Relaxed crystal structures

LaRuIn5 (P4/mmm), relaxed in r2SCAN:
{"group": "P4/mmm", "cell": {"a": 4.7, "c": 7.691}, "sites": [["La", "1a", 0, 0, 0], ["Ru", "1b", 0, 0, 0.5], ["In", "1c", 0.5, 0.5, 0], ["In", "4i", 0, 0.5, 0.3103]]}

La3RuTl (P63/m), relaxed in r2SCAN:
{"group": "P6_3/m", "cell": {"a": 7.675, "c": 5.951}, "sites": [["La", "6h", 0.3552, 0.1375, 0.25], ["Ru", "2b", 0, 0, 0], ["Tl", "2c", "1/3", "2/3", 0.25]]}

La3RuTl (Pnma), relaxed in r2SCAN:
{"group": "Pnma", "cell": {"a": 7.751, "b": 10.885, "c": 7.634}, "sites": [["Tl", "4c", 0.0527, 0.25, 0.988], ["Ru", "4b", 0, 0, 0.5], ["La", "4c", 0.4904, 0.25, 0.0824], ["La", "8d", 0.2948, 0.0412, 0.7063]]}

SrLa3Ru (Cmmm), relaxed in r2SCAN:
{"group": "Cmmm", "cell": {"a": 8.21, "b": 16.23, "c": 5.706}, "sites": [["Sr", "4i", 0, 0.1253, 0], ["La", "4f", 0.25, 0.25, 0.5], ["La", "4h", 0.2702, 0, 0.5], ["La", "4i", 0, 0.3738, 0], ["Ru", "4j", 0, 0.3598, 0.5]]}

SrLa3Ru (Pm-3m), relaxed in r2SCAN:
{"group": "Pm-3m", "cell": {"a": 5.716}, "sites": [["Sr", "1a", 0, 0, 0], ["Ru", "1b", 0.5, 0.5, 0.5], ["La", "3c", 0, 0.5, 0.5]]}

LaCoRuGe2 (I-4m2), relaxed in r2SCAN:
{"group": "I-4m2", "cell": {"a": 4.158, "c": 10.395}, "sites": [["La", "2a", 0, 0, 0], ["Co", "2c", 0, 0.5, 0.25], ["Ru", "2d", 0, 0.5, 0.75], ["Ge", "4e", 0, 0, 0.3646]]}
